Relaxed structures from a DFT study of a neutral P atom on Si's site in clean Si(001)-2×1, with its top layer of Sb

They can include metastable forms and reference structures, such as a clean host or a free molecule. Learned potentials proposed many of the starting structures, and made any amorphous part.

A slab (H32PSb16Si207), relaxed in r2SCAN+rVV10 with the first 64 atoms held:
256
Lattice="15.3748 0 0 0 15.3748 0 0 0 32.5" pbc="T T F"
H 1.133 1.922 6
H 2.711 1.922 6
H 4.977 1.922 6
H 6.554 1.922 6
H 8.82 1.922 6
H 10.398 1.922 6
H 12.664 1.922 6
H 14.242 1.922 6
H 1.133 5.766 6
H 2.711 5.766 6
H 4.977 5.766 6
H 6.554 5.766 6
H 8.82 5.766 6
H 10.398 5.766 6
H 12.664 5.766 6
H 14.242 5.766 6
H 1.133 9.609 6
H 2.711 9.609 6
H 4.977 9.609 6
H 6.554 9.609 6
H 8.82 9.609 6
H 10.398 9.609 6
H 12.664 9.609 6
H 14.242 9.609 6
H 1.133 13.453 6
H 2.711 13.453 6
H 4.977 13.453 6
H 6.554 13.453 6
H 8.82 13.453 6
H 10.398 13.453 6
H 12.664 13.453 6
H 14.242 13.453 6
Si 0 1.922 6.968
Si 3.844 1.922 6.968
Si 7.687 1.922 6.968
Si 11.531 1.922 6.968
Si 0 5.766 6.968
Si 3.844 5.766 6.968
Si 7.687 5.766 6.968
Si 11.531 5.766 6.968
Si 0 9.609 6.968
Si 3.844 9.609 6.968
Si 7.687 9.609 6.968
Si 11.531 9.609 6.968
Si 0 13.453 6.968
Si 3.844 13.453 6.968
Si 7.687 13.453 6.968
Si 11.531 13.453 6.968
Si 0 0 8.327
Si 3.844 0 8.327
Si 7.687 0 8.327
Si 11.531 0 8.327
Si 0 3.844 8.327
Si 3.844 3.844 8.327
Si 7.687 3.844 8.327
Si 11.531 3.844 8.327
Si 0 7.687 8.327
Si 3.844 7.687 8.327
Si 7.687 7.687 8.327
Si 11.531 7.687 8.327
Si 0 11.531 8.327
Si 3.844 11.531 8.327
Si 7.687 11.531 8.327
Si 11.531 11.531 8.327
Si 1.922 0 9.68
Si 5.766 0.001 9.686
Si 9.609 -0.001 9.68
Si 13.453 0 9.686
Si 1.922 3.842 9.681
Si 5.772 3.846 9.693
Si 9.604 3.844 9.686
Si 13.454 3.841 9.686
Si 1.922 7.688 9.681
Si 5.765 7.689 9.682
Si 9.61 7.686 9.677
Si 13.453 7.687 9.687
Si 1.921 11.534 9.68
Si 5.771 11.531 9.691
Si 9.603 11.528 9.688
Si 13.453 11.532 9.686
Si 1.921 1.921 11.037
Si 5.765 1.923 11.049
Si 9.612 1.921 11.039
Si 13.454 1.92 11.048
Si 1.919 5.765 11.034
Si 9.619 5.777 11.042
Si 13.458 5.763 11.044
Si 1.917 9.611 11.034
Si 9.616 9.594 11.045
Si 13.456 9.609 11.044
Si 1.921 13.454 11.037
Si 5.764 13.454 11.049
Si 9.611 13.452 11.039
Si 13.454 13.453 11.047
Si 5.759 5.78 11.055
Si 5.755 9.599 11.051
Si 0.006 1.921 12.401
Si 3.837 1.92 12.401
Si 7.694 1.931 12.396
Si 11.528 1.918 12.401
Si 0.008 5.763 12.401
Si 3.83 5.76 12.401
Si 7.697 5.77 12.404
Si 11.533 5.758 12.399
Si 0.005 9.611 12.401
Si 3.83 9.615 12.399
Si 7.688 9.606 12.403
Si 11.532 9.613 12.401
Si 7.694 13.445 12.396
Si 0.007 13.454 12.401
Si 3.836 13.455 12.401
Si 11.526 13.454 12.401
Si 3.842 7.689 13.743
Si 11.516 7.684 13.743
Si 0.01 0 13.76
Si 3.834 0 13.762
Si 7.697 0 13.763
Si 0.011 3.842 13.759
Si 3.833 3.84 13.76
Si 7.699 3.85 13.777
Si 11.525 3.839 13.761
Si 0.01 7.687 13.754
P 7.696 7.688 13.755
Si 0.01 11.533 13.758
Si 3.831 11.535 13.76
Si 7.696 11.526 13.776
Si 11.524 11.533 13.761
Si 11.523 15.373 13.762
Si 1.922 0 15.14
Si 5.765 0.001 15.099
Si 13.454 -0.001 15.1
Si 1.921 3.842 15.14
Si 5.763 3.836 15.101
Si 9.616 3.835 15.143
Si 13.457 3.841 15.1
Si 1.931 7.687 15.141
Si 5.774 7.691 15.096
Si 9.605 7.681 15.135
Si 13.446 7.687 15.102
Si 1.92 11.533 15.14
Si 5.761 11.539 15.102
Si 9.613 11.538 15.141
Si 13.455 11.532 15.1
Si 9.611 15.373 15.139
Si 5.787 5.76 16.442
Si 13.454 5.764 16.447
Si 5.782 9.619 16.445
Si 13.453 9.609 16.447
Si 1.923 1.921 16.508
Si 5.768 1.918 16.454
Si 9.611 1.916 16.512
Si 13.455 1.92 16.45
Si 1.925 5.765 16.504
Si 9.596 5.756 16.503
Si 1.923 9.61 16.504
Si 9.591 9.613 16.498
Si 1.922 13.454 16.507
Si 5.766 13.458 16.455
Si 9.608 13.456 16.511
Si 13.454 13.453 16.451
Si 3.875 1.922 17.838
Si 7.659 1.92 17.84
Si 11.564 1.92 17.837
Si 15.346 1.921 17.837
Si 3.881 5.778 17.825
Si 7.66 5.761 17.847
Si 11.56 5.775 17.827
Si 15.347 5.765 17.835
Si 3.877 9.6 17.827
Si 7.657 9.611 17.847
Si 11.556 9.597 17.824
Si 15.345 9.607 17.835
Si 3.873 13.456 17.838
Si 7.657 13.452 17.841
Si 11.562 13.453 17.837
Si 15.345 13.451 17.837
Si 3.889 0.001 19.199
Si 7.647 -0.001 19.201
Si 11.575 -0.001 19.199
Si 15.334 -0.001 19.196
Si 3.896 3.85 19.188
Si 7.648 3.838 19.204
Si 11.57 3.847 19.189
Si 15.335 3.843 19.195
Si 3.891 7.689 19.197
Si 7.647 7.686 19.202
Si 11.572 7.687 19.196
Si 15.334 7.686 19.194
Si 3.893 11.528 19.189
Si 7.645 11.533 19.204
Si 11.566 11.525 19.188
Si 15.333 11.528 19.195
Si 1.923 0 20.467
Si 9.611 -0.001 20.47
Si 1.929 3.848 20.46
Si 9.614 3.843 20.471
Si 1.924 7.687 20.465
Si 9.611 7.686 20.472
Si 1.926 11.527 20.462
Si 9.611 11.529 20.471
Si 5.768 0 20.642
Si 13.456 -0.001 20.638
Si 5.766 3.844 20.643
Si 13.451 3.846 20.633
Si 5.768 7.687 20.644
Si 13.455 7.687 20.637
Si 5.764 11.53 20.642
Si 13.449 11.525 20.632
Si 1.927 1.925 21.787
Si 9.613 1.92 21.795
Si 1.925 5.766 21.79
Si 9.612 5.764 21.796
Si 1.925 9.608 21.791
Si 9.61 9.608 21.796
Si 1.926 13.45 21.787
Si 9.611 13.452 21.794
Si 5.767 1.922 22.035
Si 13.454 1.923 22.027
Si 5.769 5.765 22.036
Si 13.454 5.765 22.03
Si 5.767 9.609 22.036
Si 13.453 9.608 22.03
Si 13.453 13.449 22.025
Si 5.767 13.452 22.034
Si 0.113 1.928 23.247
Si 0.112 13.449 23.247
Si 3.733 1.919 23.254
Si 7.802 1.924 23.256
Si 11.425 1.917 23.255
Si 0.113 5.764 23.251
Si 3.734 5.766 23.256
Si 7.802 5.765 23.259
Si 11.424 5.765 23.255
Si 0.112 9.611 23.251
Si 3.733 9.605 23.256
Si 7.8 9.611 23.259
Si 11.422 9.605 23.255
Si 3.733 13.452 23.254
Si 7.8 13.451 23.256
Si 11.424 13.452 23.253
Sb 0.436 0.001 24.927
Sb 8.131 0 24.939
Sb 0.452 3.844 24.937
Sb 3.405 3.842 24.938
Sb 8.145 3.843 24.943
Sb 11.098 3.841 24.938
Sb 0.439 7.688 24.934
Sb 3.389 7.685 24.942
Sb 8.131 7.688 24.942
Sb 11.083 7.685 24.942
Sb 0.451 11.531 24.937
Sb 3.404 11.529 24.938
Sb 8.143 11.532 24.942
Sb 11.096 11.529 24.937
Sb 3.387 15.373 24.938
Sb 11.083 15.371 24.94
